Relaxed structures from a DFT study of interstitial H near the interface of Si3N4 on Si(001)

They can include metastable forms and reference structures, such as a clean host or a free molecule. Learned potentials proposed many of the starting structures, and made any amorphous part.

A periodic cell (H19N72Si163, charge -1), relaxed in r2SCAN:
254
Lattice="11.5491 0 0 0 11.5491 0 0.5542 0.4135 28.1478" pbc="T T T"
N 6.865 3.531 0.023
N 11.402 5.028 0.085
Si 6.567 8.95 0.05
N 6.559 10.638 0.118
H 0.124 5.983 0.288
N 4.045 3.93 0.458
N 4.163 0.223 0.569
Si 9.718 0.456 0.803
Si 9.926 4.558 0.981
Si 9.722 8.467 0.975
Si 2.487 3.462 1.144
Si 5.646 3.798 1.213
Si 2.554 11.52 1.239
Si 2.818 7.729 1.325
Si 5.651 11.416 1.414
Si 5.213 7.833 1.546
Si 9.97 2.369 2.222
Si 2.134 5.665 2.34
Si 9.771 6.389 2.378
Si 5.887 5.805 2.506
Si 9.634 10.205 2.486
Si 5.995 1.92 2.578
Si 2.173 9.64 2.58
Si 2.276 1.809 2.703
Si 5.721 9.679 2.929
Si 8.035 2.164 3.728
Si 0.194 6.055 3.696
Si 0.212 2.154 3.784
Si 7.87 6.053 3.772
Si 0.107 9.887 3.768
Si 3.97 5.778 3.888
Si 7.827 9.851 3.958
Si 4.152 1.925 4.061
Si 3.848 9.735 4.229
Si 0.181 4.112 5.112
Si 7.926 4.082 5.119
Si 0.181 7.922 5.134
Si 0.182 0.234 5.189
Si 7.886 0.276 5.229
Si 7.842 7.885 5.244
Si 4.044 3.929 5.295
Si 3.967 7.702 5.331
Si 4.028 0.12 5.509
Si 9.825 4.062 6.522
Si 9.814 7.854 6.523
Si 9.818 0.187 6.572
Si 2.063 4.034 6.563
Si 6.012 4.036 6.558
Si 2.032 7.858 6.615
Si 5.938 7.878 6.632
Si 2.026 0.195 6.692
Si 6.028 0.154 6.718
Si 9.807 2.147 7.916
Si 9.805 5.959 7.937
Si 9.847 9.772 7.883
Si 5.973 2.146 7.97
Si 2.038 2.153 7.983
Si 2.05 5.937 7.957
Si 5.961 5.94 7.951
Si 2.089 9.768 7.995
Si 6.112 9.75 8.07
Si 4.007 2.153 9.294
Si 7.895 2.169 9.315
Si 11.685 2.152 9.348
Si 7.87 5.941 9.312
Si 11.707 5.937 9.338
Si 4.005 5.962 9.285
Si 11.707 9.746 9.34
Si 4.071 9.775 9.28
Si 8.156 9.739 9.525
H 9.53 9.76 10.492
Si 4.003 0.176 10.587
Si 7.858 0.241 10.625
Si 11.697 0.174 10.617
Si 3.994 4.073 10.678
Si 7.882 4.07 10.715
Si 11.706 4.064 10.739
Si 11.705 7.825 10.74
Si 4 7.858 10.691
Si 7.833 7.767 10.772
Si 2.087 0.207 11.944
Si 5.921 0.236 11.926
Si 5.91 4.086 12.042
Si 9.779 11.663 11.95
Si 2.104 4.082 12.094
Si 9.794 4.07 12.1
Si 2.101 7.832 12.108
Si 5.886 7.812 12.108
Si 9.776 7.779 12.105
Si 9.81 2.05 13.261
Si 2.139 2.102 13.349
Si 5.872 2.131 13.32
Si 9.781 9.757 13.341
Si 2.06 9.857 13.322
Si 5.968 9.869 13.269
Si 2.133 5.936 13.598
Si 5.868 5.907 13.569
Si 9.803 5.921 13.596
Si 7.855 2.023 14.523
Si 11.723 2.028 14.594
Si 4.036 10.021 14.564
Si 7.856 9.739 14.673
Si 11.692 9.778 14.707
Si 4.016 2.198 14.793
Si 7.807 5.843 14.919
Si 11.758 5.92 14.99
Si 4.015 5.923 15.119
Si 7.843 11.721 15.918
Si 4.114 8.223 15.972
Si 11.639 11.724 16.017
Si 4.007 0.279 16.122
Si 7.865 3.741 16.075
Si 11.723 3.79 16.101
Si 7.762 7.866 16.144
Si 11.835 7.978 16.243
Si 3.989 3.806 16.575
H 9.605 9.786 17.145
Si 9.679 0.678 17.28
Si 9.797 3.152 17.278
Si 9.734 8.296 17.304
Si 2.353 8.678 17.396
Si 6.025 11.702 17.382
Si 1.988 11.785 17.398
Si 5.903 8.533 17.463
Si 6.171 3.22 17.638
Si 1.811 3.308 17.732
N 6.069 10.136 18.183
N 2.11 10.246 18.264
N 1.628 1.637 18.485
N 6.279 1.551 18.454
N 2.77 7.436 18.556
N 5.658 7.383 18.747
H 6.381 6.669 18.799
N 9.812 3.997 18.872
N 6.656 4.337 18.944
N 1.345 4.527 18.945
H 11.583 7.179 18.913
H 6.812 10.099 18.892
N 4.026 5.104 19.441
Si 4.182 6.837 19.41
N 11.131 9.888 19.445
Si 9.927 11.154 19.396
Si 1.356 7.333 19.547
Si 9.823 8.709 19.61
Si 8.234 4.067 19.666
Si 11.338 4.247 19.756
Si 1.244 10.148 19.793
Si 0.784 1.364 20.047
N 8.748 10.074 20.122
N 10.67 0.865 20.229
Si 6.422 1.686 20.209
Si 5.379 4.304 20.186
Si 2.478 4.896 20.265
H 10.05 1.651 20.395
N 7.833 2.617 20.61
N 1.632 8.734 20.559
N 5.114 2.707 20.699
N 0.508 2.922 20.655
N 1.751 6.333 20.825
N 1.593 11.534 20.812
H 4.01 10.252 20.869
N 9.303 7.758 20.987
H 6.141 8.674 21.023
N 8.4 5.046 21.084
N 4.163 7.175 21.189
N 10.96 5.066 21.269
N 6 0.56 21.5
Si 2.585 7.726 21.534
H 6.526 5.795 21.605
Si 8.357 9.214 21.598
N 5.79 5.102 21.667
Si 9.603 6.147 21.68
N 6.63 9.216 21.736
N 3.099 4.374 21.813
N 3.996 10.394 21.881
Si 11.256 3.484 22.041
Si 8.307 3.585 21.989
Si 4.895 1.794 22.152
Si 4.293 5.704 22.212
Si 2.66 11.471 22.228
Si 5.709 10.571 22.288
N 3.18 1.573 22.361
N 9.792 2.773 22.378
H 11.602 8.761 22.486
Si 2.513 3.105 22.833
H 11.034 11.563 22.798
N 11.316 7.971 23.052
N 2.42 8.078 23.121
N 0.829 3.038 23.214
N 8.972 9.535 23.23
N 9.297 6.413 23.417
N 7.998 3.804 23.703
N 5.45 2.03 23.811
Si 9.825 8.081 23.831
N 2.107 10.836 23.807
N 10.901 11.518 23.808
N 8.23 0.939 23.852
Si 9.113 2.41 23.9
N 4.225 5.945 23.916
Si 1.113 7.429 23.937
N 6.061 10.82 23.999
N 1.363 5.785 24.091
H 4.445 7.92 24.239
Si 9.236 11.076 24.177
Si 2.678 9.246 24.322
Si 6.596 0.878 24.441
N 3.089 3.525 24.373
H 0.602 5.271 24.526
Si 8.398 5.321 24.476
Si 2.832 5.2 24.744
N 4.312 8.819 24.692
Si 11.992 2.74 24.838
Si 0.807 11.537 24.774
N 7.049 6.297 24.882
Si 5.502 5.637 25.017
N 10.285 2.506 25.069
Si 4.474 2.792 25.066
N 1.413 8.431 25.331
Si 5.569 9.766 25.286
N 1.302 1.483 25.53
N 10.104 8.393 25.555
N 5.246 4.135 25.788
N 11.953 4.081 25.9
N 8.817 10.833 25.852
N 9.12 4.88 26.007
N 11.895 10.712 26.147
N 6.586 1.007 26.184
Si 10.312 3.718 26.249
N 3.933 1.726 26.309
N 6.991 8.836 26.276
Si 11.67 9.034 26.267
Si 6.776 7.074 26.441
Si 8.825 9.221 26.355
N 2.82 5.336 26.484
N 4.756 10.577 26.517
N 5.2 6.516 26.566
Si 2.315 1.713 26.939
Si 5.046 0.631 27
H 4.054 10.032 26.999
Si 8.01 11.936 27.03
Si 4.448 5.06 27.069
Si 1.422 4.572 27.159
H 10.265 3.249 27.63
Si 8.592 5.08 27.68
N 7.802 6.582 27.681
Si 12.003 11.076 27.828
N 9.045 1.325 27.895
N 2.065 3.179 27.933
H 2.994 8.33 28.041
N 11.608 9.246 28.03
N 2.046 11.88 27.991
H 7.76 2.977 28.12
H 8.389 7.311 28.076
N 8.848 9.001 28.064

A periodic cell (H19N72Si163, charge -1), relaxed in r2SCAN:
254
Lattice="11.5491 0 0 0 11.5491 0 0.5542 0.4135 28.1478" pbc="T T T"
N 6.85 3.554 0.005
Si 6.562 8.963 0.044
N 11.396 5.044 0.077
N 6.556 10.652 0.117
H 0.115 6.001 0.275
N 4.031 3.955 0.457
N 4.156 0.234 0.567
Si 9.713 0.473 0.796
Si 9.921 4.575 0.975
Si 9.717 8.482 0.973
Si 2.474 3.48 1.141
Si 5.636 3.821 1.2
Si 2.547 11.536 1.237
Si 2.809 7.745 1.321
Si 5.646 11.432 1.409
Si 5.203 7.848 1.536
Si 9.967 2.391 2.21
Si 2.121 5.684 2.342
Si 9.766 6.407 2.373
Si 5.881 5.825 2.502
Si 9.627 10.225 2.479
Si 5.989 1.949 2.553
Si 2.158 9.655 2.573
Si 2.262 1.827 2.698
Si 5.712 9.691 2.92
Si 8.022 2.203 3.697
Si 0.18 6.075 3.701
Si 0.198 2.172 3.782
Si 7.866 6.074 3.766
Si 0.093 9.905 3.764
Si 3.963 5.793 3.883
Si 7.815 9.875 3.943
Si 4.151 1.967 4.03
Si 3.838 9.753 4.212
Si 0.18 4.13 5.115
Si 7.925 4.104 5.114
Si 0.161 7.946 5.143
Si 0.157 0.249 5.187
Si 7.866 0.316 5.188
Si 7.841 7.911 5.235
Si 4.045 3.95 5.299
Si 3.942 7.719 5.317
Si 4.013 0.159 5.457
Si 9.822 4.088 6.522
Si 9.799 7.879 6.544
Si 9.772 0.233 6.556
Si 6.017 4.048 6.562
Si 2.063 4.052 6.568
Si 2.015 7.857 6.614
Si 5.922 7.852 6.603
Si 2.029 0.244 6.653
Si 6.003 0.204 6.676
Si 9.804 2.173 7.913
Si 9.803 5.98 7.941
Si 2.111 9.815 7.911
Si 9.73 9.833 7.864
Si 2.039 2.17 7.984
Si 5.97 2.16 7.978
Si 5.965 5.944 7.966
Si 2.06 5.954 7.968
Si 5.957 9.771 7.972
Si 11.685 10.066 9.087
Si 4.004 2.162 9.298
Si 7.903 2.159 9.315
Si 11.683 2.177 9.346
Si 11.709 5.89 9.329
Si 4.009 5.956 9.303
Si 7.883 5.951 9.323
Si 7.874 9.745 9.337
Si 4.009 9.776 9.315
H 11.669 8.835 10.126
Si 4.015 0.188 10.598
Si 7.886 0.185 10.6
Si 11.712 0.241 10.627
Si 3.996 4.064 10.699
Si 7.875 4.064 10.728
Si 4.018 7.843 10.714
Si 7.875 7.822 10.749
Si 11.706 4.06 10.752
Si 11.749 7.431 11.052
Si 5.948 0.215 11.927
Si 2.102 0.186 11.956
Si 9.794 11.653 11.961
Si 2.101 4.073 12.106
Si 5.913 4.079 12.059
Si 9.79 4.064 12.101
Si 5.924 7.815 12.116
Si 9.752 7.727 12.182
Si 2.175 7.78 12.203
Si 9.8 2.041 13.267
Si 5.879 2.117 13.322
Si 2.076 9.844 13.343
Si 5.979 9.86 13.285
Si 2.146 2.087 13.354
Si 9.799 9.744 13.354
Si 2.16 5.895 13.643
Si 5.878 5.899 13.584
Si 9.776 5.878 13.639
Si 7.852 1.999 14.539
Si 11.725 2.011 14.595
Si 4.052 10.009 14.59
Si 7.867 9.721 14.684
Si 11.709 9.764 14.723
Si 4.023 2.18 14.803
Si 7.793 5.812 14.965
Si 11.76 5.911 15
Si 4.034 5.892 15.162
Si 7.849 11.697 15.935
Si 4.131 8.201 15.987
Si 11.643 11.713 16.025
Si 4.017 0.271 16.139
Si 7.856 3.714 16.096
Si 11.72 3.778 16.104
Si 7.771 7.851 16.161
Si 11.844 7.962 16.259
Si 4.011 3.783 16.595
H 9.609 9.782 17.153
Si 9.684 0.668 17.29
Si 9.798 3.136 17.285
Si 9.742 8.292 17.312
Si 2.364 8.675 17.401
Si 6.03 11.681 17.402
Si 1.993 11.779 17.404
Si 5.914 8.518 17.478
Si 6.171 3.186 17.65
Si 1.816 3.298 17.733
N 6.065 10.117 18.207
N 2.114 10.241 18.272
N 6.292 1.524 18.474
N 1.628 1.631 18.491
N 2.779 7.434 18.563
H 6.373 6.625 18.775
N 5.673 7.364 18.76
N 9.813 3.987 18.876
N 6.657 4.319 18.946
N 1.347 4.52 18.943
H 11.589 7.176 18.915
H 6.803 10.082 18.921
N 4.028 5.097 19.442
Si 4.189 6.83 19.414
Si 9.93 11.152 19.405
Si 1.361 7.331 19.549
N 11.133 9.886 19.455
Si 9.824 8.709 19.615
Si 8.234 4.058 19.669
Si 11.339 4.244 19.755
Si 1.248 10.144 19.799
Si 0.784 1.362 20.054
N 8.749 10.073 20.125
N 10.67 0.863 20.241
Si 6.428 1.676 20.222
Si 5.38 4.294 20.186
Si 2.479 4.891 20.264
H 10.05 1.648 20.404
N 7.834 2.613 20.621
N 1.636 8.73 20.563
N 5.115 2.699 20.701
N 0.508 2.921 20.658
N 1.755 6.329 20.826
N 1.593 11.531 20.817
H 4.009 10.247 20.874
N 9.301 7.759 20.991
H 6.135 8.662 21.04
N 8.4 5.046 21.083
N 4.166 7.171 21.192
N 10.96 5.067 21.266
N 6.001 0.558 21.514
Si 2.587 7.722 21.537
H 6.526 5.789 21.6
Si 8.355 9.214 21.6
N 5.792 5.096 21.667
Si 9.602 6.148 21.679
N 6.628 9.214 21.742
N 3.1 4.37 21.813
N 3.995 10.393 21.886
Si 11.256 3.488 22.042
Si 8.305 3.589 21.994
Si 4.893 1.794 22.156
Si 4.295 5.7 22.21
Si 2.659 11.471 22.231
Si 5.708 10.569 22.294
N 3.178 1.573 22.366
N 9.791 2.782 22.384
H 11.601 8.766 22.483
Si 2.511 3.105 22.835
H 11.031 11.574 22.797
N 11.315 7.978 23.052
N 2.42 8.081 23.123
N 0.827 3.042 23.215
N 8.971 9.541 23.231
N 9.297 6.417 23.416
N 7.996 3.81 23.707
N 5.447 2.038 23.814
Si 9.824 8.087 23.83
N 2.106 10.84 23.81
N 10.899 11.527 23.807
N 8.228 0.946 23.853
Si 9.11 2.417 23.903
N 4.224 5.948 23.913
Si 1.11 7.434 23.936
N 6.058 10.825 24.003
N 1.361 5.79 24.084
H 4.445 7.927 24.239
Si 9.235 11.084 24.175
Si 2.676 9.249 24.323
Si 6.593 0.885 24.44
N 3.086 3.531 24.373
H 0.599 5.274 24.514
Si 8.396 5.329 24.475
Si 2.829 5.206 24.739
N 4.31 8.825 24.694
Si 11.988 2.746 24.837
Si 0.806 11.543 24.772
N 7.048 6.305 24.881
Si 5.5 5.644 25.015
N 10.281 2.512 25.074
Si 4.472 2.801 25.067
N 1.411 8.435 25.333
Si 5.566 9.773 25.288
N 1.299 1.49 25.529
N 10.102 8.401 25.555
N 5.241 4.145 25.789
N 11.949 4.09 25.894
N 8.816 10.844 25.852
N 9.121 4.892 26.006
N 11.894 10.72 26.145
N 6.581 1.015 26.183
Si 10.31 3.728 26.248
N 3.93 1.736 26.309
N 6.987 8.848 26.274
Si 11.668 9.042 26.266
Si 6.773 7.085 26.437
Si 8.823 9.232 26.353
N 2.813 5.35 26.477
N 4.752 10.585 26.518
N 5.197 6.528 26.562
Si 2.311 1.726 26.936
Si 8.007 0.399 27.027
Si 5.041 0.64 26.998
H 4.047 10.042 27
Si 4.44 5.075 27.064
Si 1.417 4.587 27.152
H 10.27 3.268 27.633
Si 8.587 5.097 27.674
N 7.8 6.599 27.678
Si 11.999 11.089 27.824
N 9.04 1.342 27.89
N 2.059 3.194 27.927
H 2.978 8.343 28.038
N 11.605 9.258 28.03
N 2.04 11.894 27.99
H 7.736 2.998 28.098
H 8.387 7.329 28.07
N 8.844 9.015 28.062

A periodic cell (H19N72Si163, charge +1), relaxed in r2SCAN:
254
Lattice="11.5491 0 0 0 11.5491 0 0.5542 0.4135 28.1478" pbc="T T T"
N 6.866 3.52 0.023
Si 6.564 8.945 0.032
N 11.406 5.022 0.094
N 6.563 10.634 0.122
H 0.097 5.993 0.252
N 4.039 3.925 0.462
N 4.16 0.22 0.571
Si 9.718 0.456 0.789
Si 9.922 4.553 0.97
Si 9.718 8.467 0.964
Si 2.482 3.45 1.137
Si 5.643 3.787 1.203
Si 2.552 11.513 1.23
Si 2.815 7.716 1.317
Si 5.649 11.408 1.406
Si 5.212 7.829 1.537
Si 9.967 2.365 2.209
Si 2.124 5.652 2.328
Si 9.767 6.385 2.365
Si 5.887 5.797 2.486
Si 9.63 10.204 2.477
Si 5.994 1.909 2.572
Si 2.164 9.628 2.565
Si 2.268 1.797 2.7
Si 5.715 9.674 2.923
Si 8.037 2.156 3.718
Si 0.182 6.042 3.683
Si 0.2 2.143 3.779
Si 7.869 6.039 3.752
Si 0.098 9.874 3.753
Si 3.971 5.752 3.864
Si 7.824 9.846 3.945
Si 4.145 1.921 4.05
Si 3.837 9.727 4.212
Si 0.18 4.101 5.101
Si 7.924 4.075 5.106
Si 0.165 7.913 5.118
Si 0.164 0.215 5.178
Si 7.889 0.267 5.222
Si 7.837 7.874 5.217
Si 4.046 3.919 5.292
Si 3.967 7.678 5.283
Si 4.001 0.113 5.491
Si 9.824 4.054 6.505
Si 9.795 7.826 6.514
Si 9.815 0.184 6.589
Si 2.061 4.018 6.552
Si 6.017 4.029 6.552
Si 2.037 7.799 6.561
Si 5.928 7.83 6.591
Si 1.999 0.195 6.682
Si 6.008 0.183 6.683
Si 9.795 2.153 7.914
Si 9.801 5.942 7.93
Si 2.119 9.72 7.905
Si 9.745 9.744 7.896
Si 2.045 2.146 7.986
Si 5.972 2.147 7.972
Si 2.061 5.919 7.951
Si 5.965 5.927 7.953
Si 5.964 9.751 7.966
Si 11.711 9.447 9.15
Si 4.009 2.164 9.295
Si 7.898 2.159 9.316
Si 11.68 2.261 9.33
Si 7.88 5.946 9.31
Si 11.71 5.947 9.318
Si 4.009 5.954 9.283
Si 7.868 9.728 9.345
Si 4.018 9.764 9.311
H 0.364 10.914 9.749
Si 4.017 0.192 10.582
Si 7.872 0.187 10.585
Si 3.999 4.076 10.685
Si 7.874 4.071 10.719
Si 4.019 7.84 10.7
Si 7.861 7.811 10.741
Si 11.709 0.493 10.843
Si 11.715 4.122 10.769
Si 11.726 7.78 10.799
Si 5.943 0.222 11.925
Si 2.16 0.237 12.02
Si 9.737 11.665 12.002
Si 2.12 4.101 12.11
Si 5.911 4.09 12.05
Si 9.786 4.084 12.099
Si 2.139 7.84 12.137
Si 5.914 7.827 12.11
Si 9.772 7.781 12.122
Si 5.88 2.13 13.315
Si 9.804 2.076 13.284
Si 5.973 9.871 13.28
Si 2.162 2.142 13.396
Si 9.796 9.747 13.377
Si 2.068 9.86 13.35
Si 2.144 5.943 13.623
Si 5.878 5.914 13.571
Si 9.796 5.92 13.612
Si 7.846 2.025 14.539
Si 11.729 2.028 14.608
Si 4.049 10.028 14.584
Si 7.854 9.74 14.688
Si 11.706 9.783 14.734
Si 4.044 2.211 14.819
Si 7.804 5.85 14.933
Si 11.761 5.931 15
Si 4.031 5.934 15.135
Si 7.851 11.723 15.93
Si 4.123 8.229 15.987
Si 11.64 11.732 16.035
Si 4.015 0.286 16.137
Si 7.869 3.747 16.085
Si 11.72 3.797 16.108
Si 7.77 7.87 16.158
Si 11.84 7.981 16.261
Si 4.005 3.819 16.598
H 9.612 9.793 17.128
Si 9.68 0.684 17.296
Si 9.8 3.158 17.29
Si 9.74 8.306 17.317
Si 2.361 8.685 17.409
Si 6.032 11.705 17.398
Si 1.994 11.791 17.411
Si 5.91 8.536 17.479
Si 6.179 3.222 17.654
Si 1.814 3.312 17.742
N 6.08 10.138 18.19
N 2.11 10.251 18.265
N 1.632 1.644 18.485
N 6.288 1.555 18.456
N 2.772 7.435 18.553
N 5.658 7.378 18.746
H 6.389 6.675 18.819
N 9.813 4.003 18.873
N 6.659 4.341 18.948
N 1.344 4.531 18.941
H 11.587 7.18 18.906
H 6.806 10.103 18.917
N 4.026 5.1 19.436
Si 4.183 6.834 19.415
N 11.132 9.892 19.443
Si 9.927 11.157 19.414
Si 1.357 7.332 19.549
Si 9.822 8.716 19.623
Si 8.235 4.07 19.675
Si 11.339 4.252 19.762
Si 1.244 10.151 19.801
Si 0.787 1.37 20.058
N 8.748 10.079 20.129
N 10.673 0.875 20.228
Si 6.428 1.686 20.221
Si 5.379 4.303 20.193
Si 2.479 4.894 20.269
H 10.052 1.655 20.417
N 7.837 2.619 20.611
N 1.636 8.733 20.555
N 5.116 2.705 20.699
N 0.514 2.929 20.658
N 1.753 6.332 20.824
N 1.594 11.537 20.813
H 4.011 10.257 20.869
N 9.3 7.759 20.987
N 8.402 5.048 21.088
H 6.128 8.651 21.051
N 4.164 7.174 21.187
N 10.96 5.069 21.271
N 6.001 0.559 21.503
Si 2.587 7.728 21.535
H 6.528 5.795 21.609
Si 8.351 9.212 21.607
N 5.79 5.104 21.669
Si 9.604 6.15 21.685
N 6.626 9.213 21.739
N 3.102 4.373 21.814
N 3.995 10.394 21.882
Si 11.257 3.488 22.047
Si 8.309 3.587 21.995
Si 4.894 1.793 22.155
Si 4.294 5.705 22.217
Si 2.662 11.472 22.234
Si 5.707 10.569 22.291
N 3.179 1.574 22.361
N 9.793 2.774 22.379
H 11.602 8.769 22.497
Si 2.514 3.105 22.836
H 11.033 11.564 22.798
N 11.314 7.969 23.049
N 2.419 8.076 23.12
N 0.83 3.037 23.216
N 8.971 9.534 23.234
N 9.297 6.413 23.419
N 7.999 3.803 23.706
N 5.449 2.03 23.813
Si 9.825 8.079 23.832
N 2.107 10.835 23.808
N 10.899 11.518 23.808
N 8.229 0.938 23.854
Si 9.113 2.408 23.901
N 4.224 5.945 23.92
Si 1.111 7.426 23.935
N 6.059 10.819 24.001
N 1.363 5.783 24.088
H 4.443 7.917 24.244
Si 9.236 11.076 24.176
Si 2.677 9.244 24.322
Si 6.595 0.878 24.44
N 3.088 3.525 24.376
H 0.599 5.268 24.517
Si 8.396 5.321 24.476
Si 2.83 5.199 24.746
N 4.31 8.818 24.695
Si 11.99 2.738 24.838
Si 0.806 11.534 24.772
N 7.048 6.296 24.886
Si 5.501 5.635 25.019
N 10.283 2.504 25.072
Si 4.474 2.792 25.066
N 1.413 8.427 25.331
Si 5.565 9.766 25.285
N 1.299 1.48 25.532
N 10.105 8.389 25.556
N 5.246 4.133 25.792
N 11.952 4.079 25.899
N 8.818 10.833 25.855
N 9.119 4.88 26.009
N 11.893 10.708 26.145
N 6.583 1.003 26.186
Si 10.311 3.718 26.247
N 3.931 1.726 26.312
N 6.99 8.835 26.283
Si 11.67 9.03 26.262
Si 6.774 7.07 26.443
Si 8.828 9.22 26.352
N 2.817 5.333 26.487
N 4.759 10.573 26.524
N 5.198 6.514 26.573
Si 2.312 1.711 26.934
Si 5.043 0.63 26.995
H 4.038 10.035 26.987
Si 8.008 11.934 27.026
Si 4.446 5.057 27.068
Si 1.42 4.57 27.156
H 10.267 3.255 27.632
Si 8.585 5.077 27.675
N 7.793 6.577 27.693
Si 12.004 11.071 27.821
N 9.037 1.327 27.899
N 2.058 3.174 27.937
H 2.986 8.316 28.036
N 11.61 9.243 28.031
N 2.042 11.877 27.992
H 7.761 2.966 28.111
H 8.393 7.305 28.07
N 8.847 8.996 28.063
